Relaxed structures from a DFT study of Bi on Si's site at the Frank partial of interstitial type in Si (Fd-3m)

They can include metastable forms and reference structures, such as a clean host or a free molecule. Learned potentials proposed many of the starting structures, and made any amorphous part.

The defect in the dipole's cell (BiSi623, net moment 1 μB), relaxed in r2SCAN:
624
Lattice="20.0514 -20.3168 -0.0005 20.2121 20.3168 -0.0013 0 0 15.3992" pbc="T T T"
Si 25.356 -12.397 0.02
Si 18.64 -9.762 0.017
Si 14.13 -9.13 0.002
Si 20.888 -9.022 0.039
Si 14.141 -6.747 0.042
Si 25.555 6.789 0.04
Si 18.802 9.022 0.039
Si 25.587 9.182 0.001
Si 21.051 9.771 0.017
Si 14.338 12.4 0.021
Si 25.37 -10.055 0.059
Si 27.655 -9.528 0.103
Si 27.652 -7.147 0.12
Si 20.906 -6.675 0.079
Si 29.92 -6.574 0.133
Si 23.182 -6.003 0.101
Si 16.372 -5.886 0.067
Si 23.209 -3.636 0.141
Si 16.382 -3.509 0.118
Si 11.8 -2.804 0.12
Si 18.658 -2.736 0.129
Si 21.029 2.747 0.128
Bi 28.009 2.713 0.099
Si 23.303 3.532 0.117
Si 16.449 3.606 0.141
Si 23.325 5.912 0.065
Si 16.496 5.982 0.1
Si 9.777 6.56 0.132
Si 18.775 6.671 0.079
Si 12.042 7.141 0.12
Si 12.04 9.521 0.103
Si 14.323 10.056 0.059
Si 29.94 -4.183 0.179
Si 25.49 -2.957 0.169
Si 18.705 -0.365 0.193
Si 20.979 0.375 0.194
Si 14.164 2.897 0.168
Si 9.757 4.165 0.177
Si 25.429 -0.559 0.29
Si 14.174 0.477 0.281
Si 11.914 -0.29 0.425
Si 27.717 -0.084 0.475
Si 8.3 -1.336 1.471
Si 31.362 1.361 1.467
Si 6.012 -1.134 1.596
Si 33.655 1.154 1.601
Si 19.743 -19.146 1.749
Si 35.839 -1.941 1.737
Si 33.729 -1.109 1.656
Si 5.952 1.127 1.654
Si 3.841 1.956 1.738
Si 37.808 1.982 1.731
Si 22.087 18.35 1.73
Si 19.939 19.159 1.748
Si 17.561 -15.993 1.834
Si 6.39 -4.765 1.839
Si 8.508 -3.63 1.839
Si 33.337 4.799 1.848
Si 22.133 16.008 1.833
Si 24.117 -16.062 1.868
Si 19.755 -15.204 1.853
Si 26.441 -13.254 1.944
Si 13.083 -13.19 1.867
Si 19.75 -12.873 1.896
Si 15.265 -12.22 1.888
Si 21.985 -12.149 1.919
Si 15.271 -9.862 1.925
Si 10.81 -9.553 1.889
Si 17.499 -9.015 1.947
Si 10.862 -7.18 1.887
Si 33.331 -4.733 1.898
Si 35.624 -4.243 1.869
Si 31.229 3.669 1.85
Si 6.361 4.739 1.897
Si 28.842 7.234 1.885
Si 22.2 9.032 1.945
Si 28.893 9.607 1.889
Si 24.428 9.89 1.923
Si 17.708 12.156 1.919
Si 24.438 12.248 1.884
Si 19.943 12.884 1.896
Si 26.621 13.226 1.863
Si 13.253 13.257 1.945
Si 19.938 15.216 1.852
Si 28.74 -10.444 2.032
Si 22.004 -9.815 1.961
Si 24.28 -9.194 1.987
Si 31.004 -7.503 2.044
Si 24.298 -6.834 2.024
Si 17.514 -6.653 1.989
Si 12.979 -6.016 1.97
Si 19.775 -5.886 2.009
Si 12.969 -3.584 2.035
Si 19.916 5.894 2.007
Si 26.716 6.069 1.974
Si 13.109 6.208 2.048
Si 22.178 6.669 1.988
Si 15.389 6.828 2.022
Si 8.694 7.494 2.042
Si 15.412 9.191 1.986
Si 17.687 9.82 1.96
Si 10.957 10.437 2.032
Si 26.58 -6.224 2.051
Si 26.609 -3.822 2.091
Si 19.804 -3.522 2.051
Si 22.089 -2.8 2.071
Si 15.227 -2.729 2.051
Si 22.106 -0.421 2.13
Si 17.568 0.424 2.126
Si 24.423 2.733 2.063
Si 17.592 2.8 2.068
Si 10.791 3.158 2.136
Si 19.879 3.53 2.05
Si 13.07 3.802 2.083
Si 28.9 -3.225 2.162
Si 15.303 -0.336 2.178
Si 24.369 0.333 2.192
Si 26.63 3.656 2.176
Si 10.877 0.721 2.425
Si 28.822 -0.821 2.495
Si 8.826 -0.066 3.334
Si 30.862 0.076 3.332
Si 5.035 -1.925 3.543
Si 34.644 1.946 3.545
Si 32.536 -1.588 3.578
Si 2.88 -1.158 3.645
Si 36.799 1.173 3.644
Si 7.152 1.597 3.574
Si 20.756 -18.343 3.678
Si 36.84 -1.141 3.662
Si 2.842 1.155 3.662
Si 18.926 18.356 3.677
Si 20.83 -16.001 3.773
Si 23.047 -15.265 3.796
Si 16.478 -15.222 3.77
Si 23.076 -12.952 3.841
Si 16.43 -12.9 3.808
Si 18.642 -12.097 3.826
Si 11.954 -10.22 3.813
Si 9.711 -6.53 3.801
Si 5.185 -4.214 3.754
Si 9.732 -4.143 3.788
Si 32.246 -3.876 3.82
Si 7.445 3.881 3.818
Si 29.959 4.181 3.777
Si 34.526 4.238 3.763
Si 29.988 6.57 3.797
Si 32.12 7.733 3.793
Si 27.745 10.26 3.815
Si 21.055 12.112 3.824
Si 27.792 12.622 3.794
Si 23.268 12.921 3.805
Si 16.617 12.96 3.841
Si 23.229 15.243 3.764
Si 16.644 15.274 3.796
Si 18.86 16.013 3.773
Si 25.356 -12.397 3.871
Si 25.37 -10.056 3.91
Si 18.646 -9.757 3.868
Si 14.113 -9.155 3.852
Si 20.894 -9.013 3.89
Si 14.131 -6.764 3.891
Si 20.917 -6.662 3.93
Si 16.365 -5.895 3.917
Si 23.329 5.909 3.915
Si 16.495 5.982 3.95
Si 18.774 6.671 3.929
Si 25.56 6.8 3.896
Si 18.801 9.022 3.888
Si 25.586 9.191 3.854
Si 21.05 9.771 3.866
Si 14.324 10.056 3.909
Si 14.338 12.4 3.871
Si 27.656 -9.529 3.955
Si 27.653 -7.15 3.974
Si 29.923 -6.585 3.992
Si 23.196 -5.979 3.952
Si 29.942 -4.2 4.049
Si 23.235 -3.604 3.993
Si 16.378 -3.516 3.969
Si 25.522 -2.902 4.022
Si 11.8 -2.804 3.97
Si 18.654 -2.74 3.98
Si 18.701 -0.368 4.045
Si 20.974 0.373 4.048
Si 21.017 2.745 3.986
Si 27.897 2.818 3.999
Si 14.164 2.897 4.018
Si 23.288 3.527 3.981
Si 16.449 3.606 3.99
Si 9.757 4.165 4.026
Si 9.777 6.56 3.982
Si 12.042 7.141 3.97
Si 12.04 9.522 3.954
Si 25.508 -0.481 4.137
Si 14.174 0.477 4.13
Si 11.914 -0.291 4.275
Si 27.768 0.285 4.287
Si 8.3 -1.335 5.321
Si 31.38 1.351 5.324
Si 6.012 -1.134 5.445
Si 33.67 1.151 5.448
Si 33.734 -1.112 5.508
Si 5.951 1.127 5.503
Si 19.741 -19.146 5.598
Si 35.843 -1.944 5.589
Si 3.841 1.956 5.588
Si 37.806 1.982 5.58
Si 22.086 18.351 5.579
Si 19.938 19.16 5.598
Si 24.119 -16.062 5.717
Si 17.566 -15.993 5.688
Si 19.759 -15.202 5.705
Si 13.075 -13.2 5.714
Si 19.753 -12.871 5.747
Si 15.259 -12.226 5.735
Si 10.808 -9.564 5.738
Si 10.859 -7.187 5.735
Si 6.389 -4.763 5.689
Si 33.331 -4.732 5.748
Si 35.626 -4.245 5.719
Si 8.506 -3.63 5.689
Si 31.182 3.652 5.678
Si 6.363 4.738 5.747
Si 33.302 4.789 5.683
Si 28.836 7.219 5.732
Si 28.891 9.597 5.737
Si 24.435 12.251 5.736
Si 19.942 12.885 5.745
Si 26.619 13.228 5.713
Si 19.938 15.216 5.702
Si 22.132 16.01 5.682
Si 26.442 -13.254 5.795
Si 21.987 -12.146 5.769
Si 15.268 -9.868 5.773
Si 22.008 -9.811 5.811
Si 24.284 -9.187 5.836
Si 17.497 -9.016 5.796
Si 17.514 -6.655 5.838
Si 12.976 -6.022 5.82
Si 26.721 6.045 5.816
Si 22.179 6.669 5.836
Si 22.199 9.032 5.794
Si 15.412 9.191 5.836
Si 17.687 9.82 5.81
Si 24.425 9.895 5.774
Si 17.708 12.156 5.768
Si 13.254 13.258 5.796
Si 28.741 -10.445 5.883
Si 31.005 -7.507 5.9
Si 24.305 -6.824 5.873
Si 26.586 -6.209 5.899
Si 19.776 -5.884 5.858
Si 26.621 -3.802 5.937
Si 12.967 -3.588 5.885
Si 19.807 -3.521 5.901
Si 22.094 -2.793 5.92
Si 15.225 -2.732 5.901
Si 24.464 2.741 5.9
Si 17.587 2.799 5.92
Si 19.872 3.53 5.904
Si 26.723 3.606 5.898
Si 13.069 3.801 5.933
Si 19.915 5.894 5.857
Si 13.109 6.207 5.898
Si 15.388 6.828 5.871
Si 8.694 7.494 5.892
Si 10.958 10.434 5.886
Si 28.899 -3.16 5.991
Si 22.118 -0.417 5.977
Si 15.301 -0.338 6.029
Si 24.383 0.345 6.032
Si 17.565 0.423 5.977
Si 10.79 3.158 5.986
Si 28.811 -0.719 6.286
Si 10.877 0.721 6.275
Si 8.825 -0.066 7.184
Si 30.859 0.08 7.189
Si 5.035 -1.924 7.393
Si 32.533 -1.584 7.427
Si 7.151 1.597 7.423
Si 34.646 1.943 7.396
Si 20.755 -18.342 7.528
Si 2.879 -1.158 7.496
Si 36.841 -1.14 7.513
Si 2.841 1.155 7.512
Si 36.801 1.174 7.495
Si 18.927 18.356 7.528
Si 20.837 -16.001 7.622
Si 23.052 -15.263 7.645
Si 16.463 -15.224 7.613
Si 5.184 -4.212 7.604
Si 9.729 -4.145 7.637
Si 29.96 4.172 7.628
Si 34.504 4.235 7.599
Si 29.986 6.563 7.646
Si 32.117 7.729 7.641
Si 27.789 12.618 7.642
Si 23.227 15.247 7.613
Si 16.646 15.273 7.646
Si 18.861 16.013 7.623
Si 16.426 -12.902 7.656
Si 23.078 -12.95 7.69
Si 25.358 -12.394 7.72
Si 18.64 -12.098 7.674
Si 11.953 -10.223 7.664
Si 18.645 -9.757 7.717
Si 14.112 -9.157 7.701
Si 20.894 -9.011 7.738
Si 14.132 -6.765 7.741
Si 9.71 -6.534 7.65
Si 32.247 -3.872 7.669
Si 7.445 3.881 7.669
Si 25.563 6.788 7.737
Si 18.8 9.022 7.738
Si 25.584 9.182 7.699
Si 21.049 9.772 7.715
Si 27.743 10.254 7.662
Si 21.054 12.113 7.674
Si 14.339 12.4 7.721
Si 23.265 12.926 7.654
Si 16.618 12.959 7.691
Si 25.373 -10.052 7.759
Si 27.658 -9.524 7.803
Si 27.654 -7.142 7.82
Si 20.919 -6.661 7.779
Si 29.918 -6.561 7.833
Si 23.198 -5.975 7.8
Si 16.366 -5.895 7.766
Si 23.239 -3.6 7.841
Si 16.379 -3.516 7.818
Si 11.799 -2.807 7.819
Si 18.656 -2.738 7.829
Si 21.031 2.748 7.828
Si 27.895 2.822 7.817
Si 23.309 3.528 7.816
Si 16.444 3.606 7.84
Si 23.33 5.91 7.764
Si 16.494 5.982 7.8
Si 9.777 6.559 7.832
Si 18.773 6.671 7.778
Si 12.042 7.138 7.82
Si 12.042 9.517 7.804
Si 14.324 10.056 7.759
Si 29.936 -4.162 7.881
Si 25.526 -2.892 7.87
Si 18.705 -0.367 7.893
Si 20.979 0.375 7.893
Si 14.16 2.896 7.868
Si 9.757 4.164 7.877
Si 25.514 -0.471 7.983
Si 14.172 0.476 7.981
Si 11.912 -0.292 8.125
Si 27.772 0.301 8.133
Si 8.299 -1.335 9.171
Si 31.382 1.357 9.176
Si 6.012 -1.134 9.296
Si 33.67 1.152 9.301
Si 19.742 -19.146 9.449
Si 35.84 -1.943 9.438
Si 33.73 -1.111 9.359
Si 5.951 1.127 9.354
Si 3.841 1.956 9.437
Si 37.806 1.982 9.431
Si 22.086 18.351 9.431
Si 19.939 19.159 9.449
Si 17.568 -15.992 9.526
Si 19.761 -15.202 9.548
Si 6.389 -4.763 9.537
Si 8.506 -3.629 9.538
Si 31.185 3.656 9.529
Si 33.304 4.792 9.533
Si 22.132 16.009 9.534
Si 24.119 -16.062 9.568
Si 26.442 -13.254 9.644
Si 13.076 -13.198 9.562
Si 19.753 -12.871 9.594
Si 15.26 -12.224 9.584
Si 21.988 -12.145 9.617
Si 15.268 -9.867 9.623
Si 10.808 -9.563 9.588
Si 17.498 -9.015 9.645
Si 10.859 -7.186 9.585
Si 33.332 -4.731 9.596
Si 35.626 -4.244 9.567
Si 6.362 4.738 9.597
Si 28.836 7.221 9.579
Si 22.198 9.033 9.643
Si 28.891 9.599 9.585
Si 24.423 9.898 9.616
Si 17.709 12.156 9.619
Si 24.434 12.254 9.581
Si 19.943 12.885 9.596
Si 26.618 13.229 9.562
Si 13.253 13.259 9.645
Si 19.938 15.216 9.552
Si 28.741 -10.444 9.731
Si 22.009 -9.81 9.66
Si 24.284 -9.186 9.685
Si 31.004 -7.503 9.737
Si 24.306 -6.823 9.721
Si 17.515 -6.654 9.687
Si 26.586 -6.207 9.748
Si 12.977 -6.022 9.669
Si 19.777 -5.883 9.707
Si 12.967 -3.588 9.734
Si 19.808 -3.52 9.749
Si 15.225 -2.732 9.749
Si 24.463 2.742 9.747
Si 19.872 3.53 9.744
Si 26.722 3.608 9.714
Si 19.915 5.894 9.705
Si 26.721 6.049 9.665
Si 13.109 6.206 9.748
Si 22.178 6.669 9.684
Si 15.388 6.828 9.722
Si 8.694 7.494 9.742
Si 15.412 9.191 9.686
Si 17.687 9.82 9.661
Si 10.957 10.437 9.729
Si 26.622 -3.8 9.783
Si 28.9 -3.155 9.84
Si 22.095 -2.792 9.768
Si 22.117 -0.416 9.825
Si 17.566 0.423 9.825
Si 17.588 2.799 9.765
Si 10.79 3.157 9.836
Si 13.069 3.801 9.784
Si 15.301 -0.338 9.877
Si 24.382 0.346 9.877
Si 28.809 -0.712 10.136
Si 10.876 0.721 10.125
Si 8.825 -0.066 11.034
Si 30.858 0.088 11.041
Si 5.036 -1.925 11.243
Si 34.645 1.946 11.249
Si 32.528 -1.583 11.278
Si 2.881 -1.158 11.346
Si 36.799 1.172 11.347
Si 7.152 1.597 11.273
Si 20.755 -18.343 11.379
Si 36.839 -1.141 11.363
Si 2.841 1.155 11.362
Si 34.532 4.24 11.433
Si 18.926 18.356 11.378
Si 20.831 -16.001 11.472
Si 23.047 -15.264 11.495
Si 16.483 -15.22 11.455
Si 23.076 -12.951 11.54
Si 16.432 -12.898 11.502
Si 18.644 -12.096 11.523
Si 11.953 -10.218 11.514
Si 9.711 -6.529 11.499
Si 5.185 -4.214 11.454
Si 9.731 -4.142 11.486
Si 32.249 -3.873 11.518
Si 7.445 3.881 11.519
Si 29.962 4.184 11.474
Si 29.988 6.574 11.494
Si 32.121 7.736 11.489
Si 25.583 9.198 11.541
Si 27.744 10.264 11.508
Si 21.056 12.112 11.524
Si 27.792 12.625 11.49
Si 23.269 12.921 11.506
Si 16.617 12.96 11.541
Si 23.229 15.243 11.464
Si 16.645 15.274 11.496
Si 18.861 16.013 11.473
Si 25.356 -12.397 11.569
Si 25.371 -10.055 11.607
Si 18.647 -9.755 11.565
Si 14.113 -9.154 11.55
Si 20.896 -9.011 11.587
Si 14.132 -6.763 11.591
Si 20.918 -6.661 11.628
Si 23.197 -5.978 11.649
Si 16.366 -5.895 11.615
Si 27.893 2.822 11.632
Si 23.327 5.911 11.614
Si 16.495 5.982 11.65
Si 18.774 6.671 11.628
Si 25.554 6.809 11.573
Si 18.801 9.022 11.588
Si 21.05 9.771 11.566
Si 14.323 10.057 11.609
Si 14.338 12.4 11.57
Si 27.656 -9.528 11.652
Si 27.653 -7.147 11.667
Si 29.92 -6.577 11.675
Si 29.941 -4.188 11.714
Si 23.238 -3.603 11.69
Si 16.378 -3.516 11.667
Si 25.524 -2.899 11.718
Si 11.8 -2.804 11.669
Si 18.654 -2.739 11.677
Si 18.704 -0.368 11.742
Si 20.977 0.373 11.741
Si 21.017 2.746 11.671
Si 14.164 2.897 11.718
Si 23.288 3.528 11.653
Si 16.449 3.606 11.69
Si 9.757 4.165 11.727
Si 9.777 6.56 11.682
Si 12.042 7.141 11.669
Si 12.04 9.522 11.652
Si 25.507 -0.477 11.827
Si 14.174 0.477 11.83
Si 11.914 -0.291 11.975
Si 27.76 0.292 11.986
Si 8.3 -1.336 13.021
Si 31.376 1.361 13.034
Si 6.012 -1.134 13.145
Si 33.727 -1.111 13.208
Si 5.952 1.127 13.203
Si 33.666 1.152 13.153
Si 19.741 -19.146 13.299
Si 35.838 -1.943 13.289
Si 3.842 1.956 13.287
Si 37.805 1.982 13.282
Si 31.247 3.678 13.339
Si 22.087 18.35 13.28
Si 19.939 19.159 13.298
Si 24.117 -16.062 13.417
Si 17.562 -15.993 13.381
Si 19.756 -15.203 13.401
Si 13.088 -13.183 13.407
Si 19.75 -12.872 13.445
Si 15.269 -12.217 13.431
Si 10.81 -9.552 13.437
Si 10.861 -7.179 13.434
Si 6.391 -4.765 13.388
Si 33.33 -4.732 13.447
Si 35.625 -4.244 13.418
Si 8.508 -3.63 13.389
Si 26.623 3.687 13.419
Si 6.361 4.739 13.447
Si 33.348 4.808 13.365
Si 28.84 7.242 13.424
Si 28.891 9.613 13.432
Si 24.438 12.248 13.435
Si 19.943 12.884 13.446
Si 26.621 13.226 13.413
Si 19.938 15.216 13.402
Si 22.132 16.008 13.383
Si 26.441 -13.254 13.494
Si 21.985 -12.148 13.467
Si 15.273 -9.86 13.472
Si 22.005 -9.814 13.51
Si 24.282 -9.192 13.534
Si 17.501 -9.013 13.494
Si 17.515 -6.652 13.536
Si 12.979 -6.016 13.519
Si 26.71 6.09 13.502
Si 22.177 6.669 13.534
Si 22.2 9.032 13.494
Si 15.412 9.191 13.535
Si 17.687 9.82 13.51
Si 24.429 9.89 13.471
Si 17.708 12.156 13.468
Si 13.253 13.258 13.495
Si 28.74 -10.444 13.581
Si 31.003 -7.502 13.59
Si 24.301 -6.83 13.57
Si 26.583 -6.217 13.596
Si 19.776 -5.885 13.556
Si 26.619 -3.813 13.629
Si 12.969 -3.584 13.584
Si 19.804 -3.522 13.598
Si 22.09 -2.799 13.617
Si 15.227 -2.729 13.6
Si 24.427 2.738 13.585
Si 17.592 2.8 13.618
Si 19.878 3.53 13.598
Si 13.07 3.802 13.633
Si 19.916 5.894 13.556
Si 13.109 6.208 13.597
Si 15.389 6.828 13.571
Si 8.694 7.494 13.591
Si 10.956 10.438 13.581
Si 28.913 -3.203 13.669
Si 22.111 -0.421 13.675
Si 15.303 -0.336 13.727
Si 24.377 0.334 13.723
Si 17.567 0.424 13.675
Si 10.791 3.158 13.686
Si 28.821 -0.788 13.958
Si 10.877 0.721 13.975
Si 8.826 -0.066 14.883
Si 30.842 0.076 14.887
Si 5.036 -1.925 15.092
Si 32.525 -1.584 15.128
Si 7.152 1.597 15.123
Si 34.642 1.944 15.1
Si 20.756 -18.343 15.228
Si 2.881 -1.158 15.195
Si 36.84 -1.141 15.212
Si 2.842 1.155 15.211
Si 36.798 1.173 15.197
Si 18.927 18.356 15.227
Si 20.831 -16.001 15.322
Si 23.047 -15.264 15.345
Si 16.469 -15.224 15.313
Si 5.186 -4.214 15.304
Si 9.732 -4.143 15.337
Si 34.514 4.235 15.299
Si 30.208 4.38 15.307
Si 30.042 6.697 15.342
Si 32.165 7.798 15.339
Si 27.794 12.619 15.343
Si 23.23 15.243 15.314
Si 16.644 15.274 15.346
Si 18.86 16.013 15.323
Si 23.076 -12.951 15.39
Si 16.425 -12.903 15.356
Si 18.639 -12.101 15.374
Si 11.978 -10.175 15.364
Si 9.712 -6.531 15.35
Si 32.248 -3.874 15.37
Si 7.444 3.881 15.368
Si 27.745 10.255 15.363
Si 21.056 12.112 15.374
Si 23.269 12.921 15.355
Si 16.617 12.96 15.39
